Relaxed point defects in BeCdGe2As4 (I-4)

Each is one defect in a periodic cell, named by the atoms that it adds and removes. Nearby atoms may have rearranged, and its site needn't be the most stable one. Unless it was free, the lattice is the bulk crystal's, which may come from another functional.

One interstitial Be atom (As24Be7Cd6Ge12), loosely relaxed in r2SCAN:
49
Lattice="2.8302 -8.4907 -5.6013 2.8302 8.4907 -5.6013 8.4907 -2.8302 5.6013" pbc="T T T"
Cd 5.668 2.745 -8.471
Cd 5.657 -2.799 -8.358
Ge 8.475 -0.024 -8.394
As 4.026 -1.394 -6.961
As 9.745 -1.446 -6.903
As 7.199 1.387 -6.891
As 4.154 4.177 -6.923
As 7.179 -4.217 -6.847
Be 2.939 2.706 -5.673
Ge 5.632 -5.654 -5.604
Be 8.295 -2.63 -5.602
Ge 5.576 0.02 -5.617
Be 8.453 2.797 -5.565
Ge 5.652 5.608 -5.597
As 12.675 -1.609 -4.364
As 7.028 -7.254 -4.338
As 4.223 -4.112 -4.331
As 6.97 -1.434 -4.29
As 4.204 1.524 -4.332
As 9.913 1.537 -4.313
As 7.044 4.059 -4.289
As 4.246 7.184 -4.317
As 9.437 -3.77 -4.142
Cd 8.391 -5.701 -2.778
Ge 5.631 -2.837 -2.798
Ge 11.189 -2.791 -2.822
Cd 2.798 -0.022 -2.807
Ge 5.567 2.829 -2.799
Cd 8.42 0.099 -2.721
Cd 8.491 5.553 -2.73
As 10.048 -7.08 -1.344
As 6.864 -4.271 -1.252
As 4.331 -1.453 -1.295
As 9.997 -1.364 -1.275
As 1.268 1.39 -1.269
As 10.226 4.195 -1.332
As 6.786 1.49 -1.194
Be 11.33 -5.661 -0.052
Ge 8.469 -8.501 -0.036
Ge 8.465 -2.848 -0.013
Be 5.605 -0.077 -0.011
Be 0.043 -0.013 0.01
Ge 9.131 2.681 0.201
Be 7.062 3.05 0.317
As 9.941 -4.401 1.217
As 7.04 -1.335 1.311
As 10.225 0.99 1.392
Ge 8.596 -5.71 2.743
Ge 8.502 -0.058 2.792

One interstitial Be atom (As24Be7Cd6Ge12, charge +1, atomic moments summing to 0.6 μB), relaxed in r2SCAN:
49
Lattice="2.8302 -8.4907 -5.6013 2.8302 8.4907 -5.6013 8.4907 -2.8302 5.6013" pbc="T T T"
Be 5.672 0.008 -11.151
Cd 5.751 -2.783 -8.369
Cd 5.645 2.792 -8.376
Ge 8.513 0.019 -8.328
As 4.141 -1.425 -6.88
As 9.807 -1.399 -6.872
As 7.24 1.448 -6.854
As 4.125 4.255 -6.88
As 7.273 -4.331 -6.771
Ge 5.481 -5.638 -5.626
Be 8.495 -2.721 -5.558
Ge 5.669 0.023 -5.575
Be 2.875 2.832 -5.59
Be 8.542 -5.676 -5.417
As 6.993 -7.175 -4.409
As 9.921 -4.063 -4.4
As 4.168 -4.075 -4.29
As 12.708 -1.569 -4.302
As 7.063 -1.534 -4.289
As 4.224 1.561 -4.335
As 9.919 1.589 -4.276
As 7.098 4.142 -4.327
As 4.312 7.25 -4.302
Ge 5.669 2.833 -2.868
Cd 8.47 -5.619 -2.774
Ge 5.639 -2.818 -2.798
Cd 2.802 0.026 -2.819
Cd 8.525 -0.018 -2.789
Ge 11.319 -2.835 -2.746
As 10.041 -7.049 -1.308
As 6.907 -4.229 -1.285
As 4.374 -1.375 -1.325
As 10.055 -1.405 -1.252
As 1.196 1.377 -1.305
As 10.15 4.298 -1.302
As 6.967 1.52 -1.239
Ge 8.489 -8.458 0.027
Be 5.684 -5.645 0.034
Be 11.305 -5.616 -0.016
Ge 2.856 -2.808 -0.02
Ge 8.46 -2.798 -0.003
Be 5.645 0.008 -0.041
Ge 8.704 2.844 0.063
As 9.901 -4.349 1.245
As 7.046 -1.229 1.271
As 10.076 1.202 1.385
Ge 8.551 -5.63 2.807
Cd 5.696 -2.828 2.819
Ge 8.486 0.013 2.793

One interstitial Be atom (As64Be17Cd16Ge32, charge +2), relaxed in r2SCAN:
129
Lattice="0 -11.3209 -11.2025 -11.3209 0 -11.2025 11.3209 0 -11.2025" pbc="T T T"
Ge -2.805 -11.298 -30.757
As 1.556 -9.914 -29.314
Ge 0.014 -11.314 -27.997
Be 2.821 -8.506 -28.023
As -1.428 -9.768 -26.727
As 4.248 -9.775 -26.722
As 1.425 -7.215 -26.728
Cd -2.843 -11.319 -25.211
Cd 2.807 -11.285 -25.202
Ge -0.002 -8.49 -25.23
Cd -2.809 -5.703 -25.209
As -4.394 -9.898 -23.711
As 1.267 -9.888 -23.683
As 6.937 -9.886 -23.73
As -1.27 -7.092 -23.683
As 4.385 -7.08 -23.71
As 1.286 -4.233 -23.708
Be 5.671 -11.267 -22.456
Be -0.032 -11.311 -22.442
Ge -2.845 -8.496 -22.412
Ge 2.838 -8.482 -22.41
Ge 8.481 -8.493 -22.41
Be 0.03 -5.669 -22.44
Ge -2.658 -2.798 -22.439
As 4.252 -10.057 -21.137
As 9.9 -10.061 -21.127
As -7.064 -10.038 -21.139
As -1.419 -10.04 -21.127
As -4.26 -6.919 -21.141
As 1.413 -6.94 -21.122
As 7.058 -6.943 -21.134
As -1.354 -4.399 -21.115
As 4.261 -4.384 -21.134
As 1.417 -1.27 -21.131
Ge -8.484 -11.313 -19.632
Ge -2.846 -11.319 -19.635
Ge 2.815 -11.317 -19.638
Cd -5.664 -8.482 -19.625
Cd -0.007 -8.488 -19.612
Cd 5.657 -8.495 -19.62
Cd 11.316 -8.492 -19.606
Ge -8.527 -5.685 -19.553
Ge -2.826 -5.658 -19.64
Ge 2.84 -5.658 -19.633
Cd -5.67 -2.829 -19.573
Cd 0.026 -2.81 -19.595
As -4.106 -9.897 -18.12
As 1.548 -9.911 -18.116
As 7.199 -9.899 -18.089
As -7.205 -7.082 -18.088
As -1.558 -7.063 -18.116
As 4.1 -7.079 -18.117
As 9.76 -7.065 -18.112
As -4.108 -4.263 -18.121
As 1.559 -4.262 -18.109
As 7.216 -4.25 -18.115
As -1.543 -1.422 -18.078
As 4.1 -1.406 -18.114
Ge -5.668 -11.306 -16.846
Be -2.828 -8.488 -16.843
Be 2.825 -8.492 -16.842
Be 8.499 -8.478 -16.823
Ge -5.664 -5.658 -16.799
Ge -0.006 -5.657 -16.818
Ge 5.664 -5.671 -16.845
Ge 11.303 -5.669 -16.795
Be -2.845 -2.835 -16.832
Be 2.827 -2.829 -16.849
As 4.223 -4.132 -15.569
As 7.1 -1.523 -15.574
As -1.422 -9.763 -15.54
As 4.218 -9.77 -15.534
As -4.224 -7.21 -15.537
As 1.416 -7.216 -15.542
As 7.068 -7.209 -15.526
As -7.088 -4.102 -15.529
As -1.446 -4.115 -15.541
As 9.877 -4.094 -15.515
As -4.241 -1.558 -15.533
As 1.441 -1.568 -15.516
Ge 5.663 -2.825 -14.138
Cd -2.83 -11.309 -14.017
Cd 2.823 -11.318 -13.991
Ge -5.66 -8.471 -14.035
Ge -0.004 -8.488 -14.032
Ge 5.653 -8.504 -14.035
Cd -8.489 -5.66 -14.006
Cd -2.833 -5.661 -13.99
Cd 2.821 -5.665 -14.021
Ge -5.664 -2.829 -14.027
Ge -0.041 -2.819 -14.048
As 1.191 -4.288 -12.561
As 10.121 -1.369 -12.56
As 1.275 -9.88 -12.503
As -1.283 -7.098 -12.502
As 4.374 -7.088 -12.531
As -4.395 -4.236 -12.507
As 6.934 -4.134 -12.478
As 4.392 -1.529 -12.467
As -6.935 -1.422 -12.508
As -1.295 -1.423 -12.507
Be 5.643 -5.704 -11.26
Be 0.032 -11.304 -11.222
Ge 2.834 -8.485 -11.211
Be -5.66 -5.66 -11.234
Be -0.034 -5.679 -11.222
Ge 2.649 -2.859 -11.237
Ge -8.48 -2.827 -11.21
Ge -2.846 -2.831 -11.21
Be -5.664 -0.001 -11.236
Be 5.658 -2.843 -11.012
As 4.171 -4.393 -10.015
As 7.137 -1.27 -10.012
As 1.415 -6.923 -9.922
As -1.421 -4.39 -9.931
As -4.267 -1.276 -9.931
As 1.347 -1.26 -9.909
Ge -2.843 -5.665 -8.429
Cd -5.665 -2.829 -8.405
Cd -0.035 -2.849 -8.393
As 1.536 -4.237 -6.876
As -1.566 -1.393 -6.906
As 4.096 -1.392 -6.916
Be -2.826 -2.831 -5.648
Be 2.841 -2.826 -5.63
Ge 0 0 -5.615
Ge 5.656 0 -5.597
As 1.439 -1.546 -4.34
Ge 0.032 -2.837 -2.846
